Relaxed structures from a DFT study of Al at the (11-22)[1-100] symmetric tilt grain boundary in hcp Ru

They can include metastable forms and reference structures, such as a clean host or a free molecule. Learned potentials proposed many of the starting structures, and made any amorphous part.

A periodic cell (AlRu175), relaxed in r2SCAN with the first 24 atoms held:
176
Lattice="9.3673 5.0477 0 0 10.0955 0 0 0 25.3809" pbc="T T T"
Ru 0.763 2.331 0
Ru 1.579 4.855 0
Ru 6.263 4.855 0
Ru 0.763 7.378 0
Ru 5.446 7.378 0
Ru 1.579 9.902 0
Ru 6.263 9.902 0
Ru 5.446 12.426 0
Ru 3.11 3.063 1.249
Ru 3.916 5.587 1.249
Ru 8.599 5.587 1.249
Ru 3.11 8.111 1.249
Ru 7.793 8.111 1.249
Ru 3.916 10.635 1.249
Ru 8.599 10.635 1.249
Ru 7.793 13.159 1.249
Ru 3.11 3.063 24.132
Ru 3.916 5.587 24.132
Ru 8.599 5.587 24.132
Ru 3.11 8.111 24.132
Ru 7.793 8.111 24.132
Ru 3.916 10.635 24.132
Ru 8.599 10.635 24.132
Ru 7.793 13.159 24.132
Ru 1.579 1.25 2.323
Ru 0.762 3.773 2.325
Ru 5.447 3.773 2.325
Ru 1.581 6.296 2.321
Ru 6.263 6.297 2.323
Ru 0.763 8.82 2.325
Ru 5.446 8.82 2.325
Ru 6.263 11.344 2.322
Ru 3.119 4.497 3.506
Ru 7.802 4.497 3.505
Ru 3.905 7.021 3.506
Ru 8.591 7.02 3.504
Ru 3.119 9.544 3.507
Ru 7.803 9.544 3.507
Ru 3.907 12.068 3.504
Ru 8.59 12.07 3.505
Ru 1.562 2.689 4.623
Ru 0.783 5.22 4.62
Ru 5.465 5.218 4.623
Ru 1.562 7.744 4.621
Ru 6.243 7.74 4.624
Ru 0.784 10.267 4.624
Ru 5.467 10.266 4.624
Ru 6.247 12.788 4.624
Ru 3.905 3.431 5.787
Ru 3.123 5.951 5.791
Ru 7.807 5.955 5.786
Ru 3.906 8.478 5.778
Ru 8.59 8.481 5.785
Ru 3.122 11.007 5.782
Ru 7.804 11.006 5.784
Ru 8.59 13.528 5.779
Ru 0.778 1.624 6.901
Ru 1.563 4.146 6.898
Ru 6.247 4.14 6.905
Ru 0.78 6.669 6.909
Ru 5.467 6.667 6.908
Ru 1.561 9.189 6.922
Ru 6.249 9.189 6.905
Ru 5.464 11.715 6.908
Ru 3.124 2.355 8.07
Ru 3.907 4.882 8.059
Ru 8.59 4.882 8.069
Ru 3.128 7.407 8.066
Ru 7.808 7.406 8.063
Ru 3.903 9.93 8.068
Ru 8.581 9.932 8.059
Ru 7.808 12.445 8.07
Ru 0.779 3.096 9.179
Ru 5.461 3.08 9.19
Ru 1.57 5.592 9.191
Ru 6.265 5.601 9.192
Ru 0.779 8.122 9.188
Ru 5.465 8.125 9.186
Ru 1.581 10.638 9.159
Ru 6.243 10.648 9.2
Ru 3.929 11.364 10.341
Ru 3.113 3.83 10.353
Ru 3.924 6.327 10.366
Ru 8.573 6.305 10.355
Ru 3.107 8.839 10.373
Ru 7.798 8.84 10.37
Ru 8.605 11.369 10.366
Ru 7.789 13.886 10.367
Al 1.573 1.982 11.42
Ru 0.749 4.536 11.424
Ru 5.455 4.511 11.45
Ru 1.579 7.035 11.441
Ru 6.265 7.037 11.448
Ru 5.448 9.551 11.447
Ru 6.253 12.078 11.446
Ru 0.789 9.537 11.463
Ru 3.928 2.713 12.712
Ru 3.102 5.238 12.68
Ru 7.787 5.23 12.69
Ru 8.629 7.745 12.694
Ru 3.922 7.75 12.702
Ru 3.112 10.274 12.69
Ru 7.787 10.278 12.695
Ru 8.596 12.805 12.699
Ru 0.768 4.507 13.936
Ru 5.463 4.506 13.94
Ru 1.576 7.029 13.945
Ru 6.267 7.032 13.94
Ru 0.77 9.542 13.939
Ru 5.45 9.55 13.94
Ru 6.264 12.079 13.945
Ru 1.577 1.985 13.955
Ru 3.109 3.796 15.016
Ru 3.925 6.317 15.015
Ru 8.607 6.319 15.012
Ru 3.109 8.835 15.023
Ru 7.787 8.852 15.022
Ru 3.92 11.368 15.009
Ru 8.607 11.365 15.015
Ru 7.789 13.889 15.024
Ru 0.778 3.079 16.196
Ru 5.459 3.072 16.197
Ru 1.568 5.597 16.198
Ru 6.249 5.596 16.199
Ru 0.779 8.122 16.197
Ru 5.461 8.12 16.197
Ru 1.568 10.65 16.187
Ru 6.249 10.643 16.2
Ru 3.123 2.355 17.314
Ru 3.904 4.876 17.316
Ru 8.588 4.877 17.317
Ru 3.123 7.402 17.313
Ru 7.807 7.398 17.315
Ru 3.905 9.926 17.319
Ru 8.59 9.914 17.309
Ru 7.807 12.45 17.316
Ru 0.781 1.615 18.472
Ru 1.563 4.14 18.478
Ru 6.247 4.14 18.477
Ru 0.78 6.664 18.475
Ru 5.463 6.663 18.475
Ru 1.564 9.19 18.477
Ru 6.247 9.187 18.477
Ru 5.465 11.711 18.475
Ru 3.907 3.428 19.597
Ru 3.122 5.953 19.599
Ru 7.806 5.952 19.598
Ru 3.906 8.475 19.596
Ru 8.589 8.475 19.598
Ru 3.122 11 19.598
Ru 7.807 10.999 19.596
Ru 8.589 13.523 19.597
Ru 1.562 2.69 20.759
Ru 0.781 5.215 20.757
Ru 5.465 5.215 20.758
Ru 1.563 7.738 20.76
Ru 6.246 7.738 20.76
Ru 0.781 10.261 20.757
Ru 5.465 10.263 20.759
Ru 6.247 12.786 20.76
Ru 3.12 4.496 21.875
Ru 7.804 4.496 21.875
Ru 3.908 7.019 21.877
Ru 8.592 7.019 21.876
Ru 3.12 9.544 21.876
Ru 7.803 9.544 21.876
Ru 3.908 12.067 21.876
Ru 8.592 12.067 21.876
Ru 1.58 1.25 23.058
Ru 0.762 3.772 23.057
Ru 5.446 3.772 23.056
Ru 1.58 6.298 23.057
Ru 6.264 6.298 23.057
Ru 0.762 8.82 23.056
Ru 5.446 8.82 23.056
Ru 6.264 11.345 23.058

A periodic cell (AlRu175), relaxed in r2SCAN with the first 24 atoms held:
176
Lattice="9.3673 5.0477 0 0 10.0955 0 0 0 25.3809" pbc="T T T"
Ru 0.763 2.331 0
Ru 1.579 4.855 0
Ru 6.263 4.855 0
Ru 0.763 7.378 0
Ru 5.446 7.378 0
Ru 1.579 9.902 0
Ru 6.263 9.902 0
Ru 5.446 12.426 0
Ru 3.11 3.063 1.249
Ru 3.916 5.587 1.249
Ru 8.599 5.587 1.249
Ru 3.11 8.111 1.249
Ru 7.793 8.111 1.249
Ru 3.916 10.635 1.249
Ru 8.599 10.635 1.249
Ru 7.793 13.159 1.249
Ru 3.11 3.063 24.132
Ru 3.916 5.587 24.132
Ru 8.599 5.587 24.132
Ru 3.11 8.111 24.132
Ru 7.793 8.111 24.132
Ru 3.916 10.635 24.132
Ru 8.599 10.635 24.132
Ru 7.793 13.159 24.132
Ru 1.579 1.251 2.322
Ru 0.763 3.772 2.326
Ru 5.447 3.774 2.325
Ru 1.579 6.3 2.323
Ru 6.262 6.299 2.325
Ru 0.762 8.821 2.324
Ru 5.445 8.819 2.326
Ru 6.263 11.344 2.321
Ru 3.119 4.499 3.503
Ru 7.802 4.497 3.505
Ru 3.908 7.023 3.504
Ru 8.59 7.019 3.504
Ru 3.12 9.546 3.504
Ru 7.803 9.544 3.505
Ru 3.907 12.064 3.505
Ru 8.592 12.066 3.505
Ru 1.562 2.694 4.624
Ru 0.781 5.22 4.621
Ru 5.466 5.212 4.631
Ru 1.562 7.742 4.621
Ru 6.244 7.74 4.619
Ru 0.783 10.265 4.625
Ru 5.466 10.269 4.621
Ru 6.246 12.788 4.626
Ru 3.907 3.435 5.774
Ru 3.122 5.956 5.787
Ru 7.807 5.957 5.782
Ru 3.905 8.476 5.797
Ru 8.592 8.478 5.781
Ru 3.122 11.006 5.778
Ru 7.806 11.004 5.784
Ru 8.591 13.525 5.781
Ru 0.781 1.621 6.907
Ru 1.558 4.15 6.902
Ru 6.251 4.143 6.902
Ru 0.781 6.658 6.911
Ru 5.466 6.664 6.907
Ru 1.565 9.191 6.905
Ru 6.246 9.191 6.905
Ru 5.464 11.714 6.909
Ru 3.913 9.92 8.048
Ru 3.125 2.377 8.052
Ru 3.905 4.864 8.078
Ru 8.599 4.881 8.067
Ru 3.127 7.402 8.068
Ru 7.811 7.404 8.064
Ru 8.578 9.928 8.072
Ru 7.808 12.454 8.068
Ru 0.785 3.073 9.186
Ru 5.461 3.092 9.176
Ru 1.566 5.606 9.182
Ru 6.252 5.604 9.185
Ru 0.778 8.125 9.186
Ru 5.464 8.117 9.186
Ru 1.559 10.644 9.183
Ru 6.252 10.638 9.175
Ru 3.099 3.817 10.353
Ru 3.929 6.316 10.368
Ru 8.609 6.324 10.363
Ru 3.119 8.82 10.392
Ru 7.793 8.846 10.365
Al 3.914 11.371 10.379
Ru 8.604 11.369 10.368
Ru 7.793 13.891 10.367
Ru 1.557 1.971 11.444
Ru 0.77 4.51 11.442
Ru 5.453 4.509 11.442
Ru 1.575 7.036 11.449
Ru 6.267 7.029 11.448
Ru 5.466 9.519 11.434
Ru 0.772 9.554 11.439
Ru 6.289 12.095 11.464
Ru 3.92 2.712 12.719
Ru 3.111 5.236 12.688
Ru 7.792 5.235 12.698
Ru 3.928 7.772 12.685
Ru 8.624 7.753 12.685
Ru 3.108 10.266 12.716
Ru 7.789 10.281 12.698
Ru 8.596 12.8 12.68
Ru 1.587 1.98 13.94
Ru 0.771 4.507 13.941
Ru 5.459 4.508 13.944
Ru 1.569 7.024 13.938
Ru 6.262 7.032 13.94
Ru 0.759 9.549 13.944
Ru 5.445 9.551 13.942
Ru 6.252 12.077 13.952
Ru 3.114 3.792 15.006
Ru 3.926 6.321 15.023
Ru 8.604 6.319 15.02
Ru 3.104 8.844 15.011
Ru 7.793 8.839 15.012
Ru 3.923 11.365 15.021
Ru 8.61 11.365 15.023
Ru 7.789 13.891 15.016
Ru 0.778 3.071 16.194
Ru 5.462 3.074 16.203
Ru 1.569 5.592 16.196
Ru 6.252 5.597 16.199
Ru 0.778 8.12 16.198
Ru 5.462 8.119 16.198
Ru 1.565 10.642 16.199
Ru 6.251 10.64 16.2
Ru 3.123 2.352 17.315
Ru 3.903 4.879 17.316
Ru 8.589 4.876 17.316
Ru 3.123 7.4 17.314
Ru 7.807 7.402 17.315
Ru 3.904 9.924 17.319
Ru 8.589 9.926 17.316
Ru 7.807 12.447 17.315
Ru 0.78 1.616 18.476
Ru 1.563 4.139 18.475
Ru 6.249 4.139 18.477
Ru 0.781 6.663 18.476
Ru 5.463 6.664 18.476
Ru 1.563 9.186 18.475
Ru 6.247 9.187 18.477
Ru 5.463 11.712 18.477
Ru 3.906 3.428 19.599
Ru 3.123 5.951 19.598
Ru 7.807 5.952 19.598
Ru 3.905 8.476 19.597
Ru 8.59 8.475 19.599
Ru 3.123 10.999 19.597
Ru 7.806 10.999 19.597
Ru 8.589 13.524 19.599
Ru 1.563 2.69 20.759
Ru 0.782 5.214 20.759
Ru 5.465 5.214 20.759
Ru 1.562 7.738 20.76
Ru 6.246 7.738 20.76
Ru 0.781 10.262 20.759
Ru 5.465 10.262 20.759
Ru 6.246 12.786 20.76
Ru 3.12 4.496 21.875
Ru 7.803 4.496 21.875
Ru 3.908 7.019 21.877
Ru 8.592 7.02 21.877
Ru 3.12 9.543 21.875
Ru 7.803 9.544 21.876
Ru 3.908 12.066 21.877
Ru 8.592 12.067 21.876
Ru 1.58 1.25 23.058
Ru 0.762 3.772 23.056
Ru 5.447 3.772 23.057
Ru 1.581 6.297 23.057
Ru 6.263 6.298 23.058
Ru 0.763 8.82 23.056
Ru 5.446 8.82 23.056
Ru 6.264 11.345 23.058

A periodic cell (AlRu175), relaxed in r2SCAN with the first 24 atoms held:
176
Lattice="9.3673 5.0477 0 0 10.0955 0 0 0 25.3809" pbc="T T T"
Ru 0.763 2.331 0
Ru 1.579 4.855 0
Ru 6.263 4.855 0
Ru 0.763 7.378 0
Ru 5.446 7.378 0
Ru 1.579 9.902 0
Ru 6.263 9.902 0
Ru 5.446 12.426 0
Ru 3.11 3.063 1.249
Ru 3.916 5.587 1.249
Ru 8.599 5.587 1.249
Ru 3.11 8.111 1.249
Ru 7.793 8.111 1.249
Ru 3.916 10.635 1.249
Ru 8.599 10.635 1.249
Ru 7.793 13.159 1.249
Ru 3.11 3.063 24.132
Ru 3.916 5.587 24.132
Ru 8.599 5.587 24.132
Ru 3.11 8.111 24.132
Ru 7.793 8.111 24.132
Ru 3.916 10.635 24.132
Ru 8.599 10.635 24.132
Ru 7.793 13.159 24.132
Ru 1.579 1.251 2.32
Ru 0.761 3.766 2.325
Ru 5.447 3.771 2.325
Ru 1.579 6.297 2.318
Ru 6.262 6.297 2.32
Ru 0.762 8.824 2.324
Ru 5.444 8.819 2.326
Ru 6.263 11.344 2.321
Ru 3.119 4.497 3.507
Ru 7.803 4.497 3.502
Ru 3.909 7.02 3.503
Ru 8.591 7.021 3.502
Ru 3.118 9.545 3.504
Ru 7.802 9.544 3.509
Ru 3.905 12.066 3.506
Ru 8.588 12.061 3.51
Ru 1.56 2.697 4.618
Ru 0.779 5.223 4.613
Ru 5.464 5.216 4.622
Ru 1.562 7.74 4.623
Ru 6.246 7.739 4.622
Ru 0.784 10.261 4.641
Ru 5.465 10.263 4.622
Ru 6.244 12.789 4.622
Ru 3.906 3.431 5.782
Ru 3.131 5.962 5.779
Ru 7.809 5.957 5.784
Ru 3.905 8.47 5.786
Ru 8.59 8.478 5.788
Ru 3.119 11.006 5.786
Ru 7.8 11.006 5.778
Ru 8.587 13.523 5.783
Ru 0.771 1.607 6.892
Ru 6.246 4.141 6.905
Ru 1.568 4.167 6.884
Ru 0.782 6.651 6.917
Ru 5.475 6.665 6.916
Ru 1.562 9.185 6.908
Ru 6.246 9.192 6.905
Ru 5.451 11.714 6.913
Ru 3.145 2.349 8.068
Ru 3.901 4.873 8.067
Ru 8.589 4.872 8.074
Ru 3.128 7.409 8.062
Ru 7.796 7.392 8.051
Ru 3.906 9.918 8.069
Ru 8.587 9.946 8.051
Ru 7.806 12.459 8.067
Al 0.76 3.062 9.151
Ru 5.462 3.071 9.189
Ru 1.57 5.618 9.173
Ru 6.251 5.593 9.187
Ru 0.773 8.117 9.188
Ru 5.465 8.117 9.188
Ru 1.572 10.614 9.203
Ru 6.249 10.641 9.185
Ru 3.118 3.786 10.363
Ru 3.92 6.316 10.364
Ru 8.601 6.289 10.38
Ru 3.108 8.834 10.375
Ru 7.774 8.851 10.382
Ru 3.925 11.365 10.37
Ru 8.611 11.366 10.366
Ru 7.789 13.878 10.374
Ru 1.571 1.99 11.442
Ru 0.757 4.476 11.444
Ru 5.432 4.5 11.439
Ru 1.572 7.022 11.447
Ru 6.255 7.021 11.446
Ru 5.467 9.542 11.438
Ru 0.767 9.562 11.444
Ru 6.26 12.069 11.445
Ru 3.932 2.709 12.701
Ru 3.11 5.232 12.698
Ru 7.788 5.231 12.695
Ru 3.922 7.764 12.69
Ru 8.603 7.752 12.697
Ru 3.103 10.285 12.694
Ru 7.788 10.281 12.695
Ru 8.607 12.804 12.698
Ru 1.577 1.98 13.938
Ru 0.77 4.51 13.932
Ru 5.458 4.504 13.939
Ru 1.576 7.028 13.94
Ru 6.258 7.029 13.941
Ru 0.776 9.551 13.945
Ru 5.45 9.553 13.941
Ru 6.265 12.075 13.943
Ru 3.108 3.795 15.016
Ru 3.923 6.317 15.018
Ru 8.607 6.319 15.018
Ru 3.105 8.841 15.016
Ru 7.791 8.842 15.017
Ru 3.923 11.367 15.017
Ru 8.608 11.368 15.022
Ru 7.793 13.888 15.015
Ru 0.782 3.072 16.184
Ru 5.462 3.073 16.197
Ru 1.568 5.597 16.199
Ru 6.251 5.595 16.198
Ru 0.779 8.119 16.197
Ru 5.463 8.12 16.196
Ru 1.567 10.643 16.202
Ru 6.251 10.643 16.198
Ru 3.125 2.352 17.313
Ru 3.905 4.877 17.314
Ru 8.589 4.875 17.316
Ru 3.126 7.402 17.315
Ru 7.809 7.4 17.314
Ru 3.906 9.925 17.315
Ru 8.589 9.924 17.315
Ru 7.807 12.448 17.317
Ru 0.78 1.616 18.476
Ru 1.563 4.139 18.474
Ru 6.247 4.139 18.477
Ru 0.781 6.662 18.476
Ru 5.465 6.664 18.475
Ru 1.563 9.187 18.476
Ru 6.248 9.186 18.476
Ru 5.464 11.711 18.476
Ru 3.906 3.427 19.597
Ru 3.123 5.952 19.597
Ru 7.807 5.952 19.598
Ru 3.906 8.475 19.598
Ru 8.59 8.476 19.597
Ru 3.123 11 19.597
Ru 7.806 11 19.597
Ru 8.59 13.523 19.598
Ru 1.563 2.691 20.759
Ru 0.782 5.214 20.758
Ru 5.465 5.214 20.758
Ru 1.563 7.737 20.76
Ru 6.246 7.737 20.76
Ru 0.782 10.263 20.757
Ru 5.465 10.261 20.758
Ru 6.246 12.786 20.76
Ru 3.119 4.496 21.875
Ru 7.803 4.496 21.875
Ru 3.908 7.019 21.876
Ru 8.592 7.019 21.877
Ru 3.119 9.543 21.875
Ru 7.803 9.544 21.875
Ru 3.909 12.066 21.876
Ru 8.592 12.067 21.876
Ru 1.58 1.25 23.057
Ru 0.762 3.772 23.056
Ru 5.446 3.772 23.057
Ru 1.579 6.297 23.058
Ru 6.263 6.298 23.057
Ru 0.762 8.821 23.056
Ru 5.446 8.82 23.055
Ru 6.263 11.345 23.058

A periodic cell (AlRu175), relaxed in r2SCAN with the first 24 atoms held:
176
Lattice="9.3673 5.0477 0 0 10.0955 0 0 0 25.3809" pbc="T T T"
Ru 0.763 2.331 0
Ru 1.579 4.855 0
Ru 6.263 4.855 0
Ru 0.763 7.378 0
Ru 5.446 7.378 0
Ru 1.579 9.902 0
Ru 6.263 9.902 0
Ru 5.446 12.426 0
Ru 3.11 3.063 1.249
Ru 3.916 5.587 1.249
Ru 8.599 5.587 1.249
Ru 3.11 8.111 1.249
Ru 7.793 8.111 1.249
Ru 3.916 10.635 1.249
Ru 8.599 10.635 1.249
Ru 7.793 13.159 1.249
Ru 3.11 3.063 24.132
Ru 3.916 5.587 24.132
Ru 8.599 5.587 24.132
Ru 3.11 8.111 24.132
Ru 7.793 8.111 24.132
Ru 3.916 10.635 24.132
Ru 8.599 10.635 24.132
Ru 7.793 13.159 24.132
Ru 1.579 1.249 2.323
Ru 0.762 3.771 2.325
Ru 5.446 3.771 2.326
Ru 1.579 6.297 2.321
Ru 6.264 6.296 2.322
Ru 0.762 8.819 2.325
Ru 5.446 8.82 2.326
Ru 6.263 11.345 2.323
Ru 3.119 4.496 3.506
Ru 7.803 4.496 3.506
Ru 3.907 7.018 3.504
Ru 8.591 7.019 3.505
Ru 3.119 9.545 3.507
Ru 7.802 9.543 3.506
Ru 3.907 12.067 3.504
Ru 8.59 12.066 3.505
Ru 1.562 2.691 4.623
Ru 0.783 5.217 4.624
Ru 5.466 5.218 4.625
Ru 1.562 7.741 4.624
Ru 6.244 7.74 4.625
Ru 0.782 10.265 4.625
Ru 5.466 10.263 4.626
Ru 6.245 12.787 4.623
Ru 3.905 3.427 5.785
Ru 3.123 5.956 5.783
Ru 7.805 5.955 5.784
Ru 3.907 8.479 5.781
Ru 8.589 8.478 5.783
Ru 3.124 11.002 5.785
Ru 7.806 11.002 5.784
Ru 8.59 13.524 5.784
Ru 0.78 1.617 6.909
Ru 1.564 4.142 6.907
Ru 6.245 4.14 6.911
Ru 0.78 6.667 6.906
Ru 5.464 6.66 6.911
Ru 1.563 9.19 6.905
Ru 6.246 9.187 6.906
Ru 5.465 11.716 6.907
Ru 3.125 2.357 8.066
Ru 3.905 4.877 8.063
Ru 8.586 4.875 8.065
Ru 3.124 7.4 8.068
Ru 7.81 7.404 8.068
Ru 3.903 9.929 8.079
Ru 8.591 9.923 8.065
Ru 7.807 12.45 8.066
Ru 0.779 3.078 9.188
Ru 5.465 3.075 9.195
Ru 1.565 5.598 9.184
Ru 6.252 5.598 9.184
Ru 0.782 8.116 9.183
Ru 5.461 8.119 9.187
Ru 1.569 10.648 9.185
Ru 6.247 10.648 9.184
Ru 3.103 3.807 10.375
Ru 3.922 6.304 10.377
Ru 8.619 6.327 10.369
Ru 3.111 8.837 10.365
Ru 7.792 8.848 10.366
Ru 3.927 11.356 10.351
Ru 8.602 11.373 10.374
Ru 7.794 13.899 10.369
Ru 0.772 4.511 11.441
Ru 5.465 4.515 11.432
Ru 1.575 7.035 11.437
Ru 6.262 7.034 11.437
Ru 0.77 9.55 11.44
Ru 5.455 9.547 11.444
Ru 6.279 12.072 11.434
Ru 1.54 1.974 11.453
Al 3.951 2.645 12.691
Ru 7.802 5.24 12.691
Ru 3.109 5.256 12.691
Ru 3.919 7.757 12.693
Ru 8.598 7.77 12.692
Ru 3.106 10.251 12.692
Ru 7.795 10.287 12.692
Ru 8.617 12.81 12.692
Ru 1.543 1.976 13.928
Ru 0.771 4.511 13.94
Ru 5.466 4.515 13.949
Ru 1.577 7.036 13.944
Ru 6.265 7.036 13.946
Ru 0.77 9.55 13.941
Ru 5.455 9.547 13.938
Ru 6.28 12.073 13.949
Ru 3.103 3.808 15.008
Ru 3.923 6.303 15.004
Ru 8.62 6.326 15.014
Ru 3.111 8.836 15.018
Ru 7.792 8.848 15.017
Ru 3.928 11.354 15.031
Ru 8.602 11.372 15.009
Ru 7.794 13.898 15.015
Ru 0.779 3.078 16.195
Ru 5.464 3.075 16.188
Ru 1.565 5.599 16.198
Ru 6.252 5.599 16.197
Ru 0.781 8.115 16.199
Ru 5.46 8.119 16.195
Ru 1.569 10.648 16.197
Ru 6.247 10.648 16.199
Ru 3.125 2.357 17.314
Ru 3.906 4.878 17.318
Ru 8.588 4.877 17.316
Ru 3.124 7.4 17.313
Ru 7.81 7.404 17.313
Ru 3.904 9.93 17.302
Ru 8.592 9.925 17.317
Ru 7.807 12.451 17.315
Ru 0.78 1.618 18.474
Ru 1.565 4.144 18.476
Ru 6.246 4.141 18.471
Ru 0.781 6.668 18.476
Ru 5.464 6.661 18.47
Ru 1.563 9.191 18.476
Ru 6.247 9.188 18.476
Ru 5.464 11.717 18.476
Ru 3.906 3.428 19.595
Ru 3.123 5.955 19.599
Ru 7.806 5.954 19.597
Ru 3.907 8.479 19.6
Ru 8.59 8.477 19.597
Ru 3.124 11.002 19.596
Ru 7.806 11 19.597
Ru 8.591 13.524 19.597
Ru 1.562 2.691 20.76
Ru 0.782 5.216 20.758
Ru 5.466 5.216 20.757
Ru 1.563 7.742 20.758
Ru 6.246 7.74 20.758
Ru 0.781 10.264 20.758
Ru 5.466 10.262 20.755
Ru 6.247 12.787 20.759
Ru 3.119 4.497 21.875
Ru 7.803 4.497 21.875
Ru 3.908 7.019 21.877
Ru 8.592 7.02 21.876
Ru 3.121 9.544 21.874
Ru 7.802 9.545 21.875
Ru 3.909 12.067 21.876
Ru 8.592 12.067 21.876
Ru 1.58 1.25 23.057
Ru 0.763 3.773 23.056
Ru 5.446 3.771 23.055
Ru 1.581 6.298 23.058
Ru 6.263 6.298 23.058
Ru 0.762 8.82 23.056
Ru 5.446 8.821 23.055
Ru 6.263 11.347 23.057

A periodic cell (Ru176), relaxed in r2SCAN with the first 24 atoms held:
176
Lattice="9.3673 5.0477 0 0 10.0955 0 0 0 25.3809" pbc="T T T"
Ru 0.763 2.331 0
Ru 1.579 4.855 0
Ru 6.263 4.855 0
Ru 0.763 7.378 0
Ru 5.446 7.378 0
Ru 1.579 9.902 0
Ru 6.263 9.902 0
Ru 5.446 12.426 0
Ru 3.11 3.063 1.249
Ru 3.916 5.587 1.249
Ru 8.599 5.587 1.249
Ru 3.11 8.111 1.249
Ru 7.793 8.111 1.249
Ru 3.916 10.635 1.249
Ru 8.599 10.635 1.249
Ru 7.793 13.159 1.249
Ru 3.11 3.063 24.132
Ru 3.916 5.587 24.132
Ru 8.599 5.587 24.132
Ru 3.11 8.111 24.132
Ru 7.793 8.111 24.132
Ru 3.916 10.635 24.132
Ru 8.599 10.635 24.132
Ru 7.793 13.159 24.132
Ru 1.579 1.249 2.322
Ru 0.762 3.772 2.325
Ru 5.446 3.772 2.325
Ru 1.579 6.297 2.322
Ru 6.263 6.297 2.323
Ru 0.762 8.819 2.325
Ru 5.446 8.819 2.325
Ru 6.263 11.345 2.322
Ru 3.119 4.496 3.506
Ru 7.802 4.496 3.506
Ru 3.906 7.019 3.505
Ru 8.59 7.019 3.505
Ru 3.119 9.544 3.506
Ru 7.802 9.544 3.506
Ru 3.907 12.067 3.505
Ru 8.59 12.067 3.505
Ru 1.561 2.692 4.623
Ru 0.782 5.217 4.624
Ru 5.466 5.217 4.625
Ru 1.562 7.74 4.623
Ru 6.245 7.74 4.624
Ru 0.782 10.265 4.624
Ru 5.466 10.265 4.625
Ru 6.245 12.787 4.623
Ru 3.905 3.43 5.783
Ru 3.123 5.955 5.785
Ru 7.806 5.955 5.785
Ru 3.905 8.478 5.783
Ru 8.589 8.478 5.783
Ru 3.123 11.003 5.785
Ru 7.806 11.002 5.785
Ru 8.589 13.525 5.783
Ru 0.781 1.617 6.908
Ru 1.563 4.141 6.906
Ru 6.247 4.14 6.906
Ru 0.78 6.665 6.908
Ru 5.464 6.665 6.908
Ru 1.563 9.188 6.906
Ru 6.247 9.188 6.906
Ru 5.464 11.713 6.908
Ru 3.125 2.356 8.068
Ru 3.904 4.878 8.067
Ru 8.588 4.878 8.066
Ru 3.124 7.404 8.068
Ru 7.809 7.403 8.068
Ru 3.904 9.926 8.067
Ru 8.588 9.925 8.066
Ru 7.808 12.451 8.068
Ru 0.779 3.076 9.187
Ru 5.463 3.076 9.187
Ru 1.567 5.599 9.185
Ru 6.251 5.598 9.185
Ru 0.779 8.124 9.186
Ru 5.463 8.124 9.187
Ru 1.568 10.647 9.185
Ru 6.251 10.646 9.185
Ru 3.106 3.799 10.369
Ru 3.924 6.323 10.366
Ru 8.608 6.324 10.366
Ru 3.107 8.846 10.369
Ru 7.79 8.846 10.369
Ru 3.924 11.371 10.366
Ru 8.607 11.371 10.366
Ru 7.791 13.894 10.368
Ru 1.575 1.983 11.442
Ru 0.77 4.509 11.442
Ru 5.455 4.508 11.441
Ru 1.575 7.031 11.442
Ru 6.259 7.03 11.442
Ru 0.77 9.557 11.442
Ru 5.454 9.556 11.442
Ru 6.26 12.078 11.441
Ru 3.925 2.715 12.692
Ru 3.109 5.241 12.692
Ru 7.792 5.241 12.692
Ru 3.924 7.764 12.692
Ru 8.609 7.762 12.692
Ru 3.107 10.288 12.691
Ru 7.792 10.289 12.692
Ru 8.608 12.811 12.692
Ru 1.577 1.985 13.94
Ru 0.77 4.509 13.94
Ru 5.455 4.508 13.94
Ru 1.577 7.033 13.94
Ru 6.261 7.032 13.94
Ru 0.77 9.557 13.939
Ru 5.454 9.556 13.939
Ru 6.262 12.08 13.941
Ru 3.106 3.798 15.015
Ru 3.924 6.322 15.016
Ru 8.608 6.323 15.016
Ru 3.107 8.845 15.015
Ru 7.79 8.845 15.015
Ru 3.924 11.37 15.017
Ru 8.608 11.37 15.017
Ru 7.791 13.893 15.016
Ru 0.778 3.076 16.196
Ru 5.462 3.076 16.196
Ru 1.567 5.599 16.197
Ru 6.251 5.598 16.197
Ru 0.778 8.123 16.196
Ru 5.462 8.123 16.196
Ru 1.567 10.647 16.197
Ru 6.251 10.646 16.197
Ru 3.124 2.356 17.313
Ru 3.905 4.88 17.314
Ru 8.589 4.88 17.315
Ru 3.124 7.404 17.313
Ru 7.808 7.404 17.313
Ru 3.905 9.928 17.314
Ru 8.589 9.927 17.315
Ru 7.807 12.452 17.313
Ru 0.781 1.618 18.475
Ru 1.564 4.142 18.475
Ru 6.247 4.142 18.475
Ru 0.78 6.666 18.475
Ru 5.464 6.666 18.475
Ru 1.563 9.19 18.476
Ru 6.247 9.19 18.476
Ru 5.464 11.714 18.475
Ru 3.906 3.43 19.597
Ru 3.123 5.954 19.596
Ru 7.806 5.954 19.597
Ru 3.906 8.477 19.597
Ru 8.59 8.477 19.597
Ru 3.123 11.002 19.596
Ru 7.807 11.002 19.597
Ru 8.59 13.525 19.597
Ru 1.563 2.692 20.759
Ru 0.782 5.216 20.758
Ru 5.465 5.216 20.758
Ru 1.563 7.74 20.759
Ru 6.246 7.74 20.759
Ru 0.781 10.264 20.758
Ru 5.465 10.264 20.758
Ru 6.246 12.787 20.759
Ru 3.12 4.497 21.875
Ru 7.803 4.497 21.875
Ru 3.908 7.02 21.876
Ru 8.592 7.02 21.876
Ru 3.12 9.545 21.875
Ru 7.803 9.545 21.875
Ru 3.908 12.068 21.876
Ru 8.592 12.068 21.876
Ru 1.58 1.25 23.057
Ru 0.762 3.773 23.056
Ru 5.446 3.773 23.056
Ru 1.58 6.298 23.057
Ru 6.264 6.298 23.057
Ru 0.762 8.82 23.056
Ru 5.446 8.821 23.056
Ru 6.264 11.346 23.057
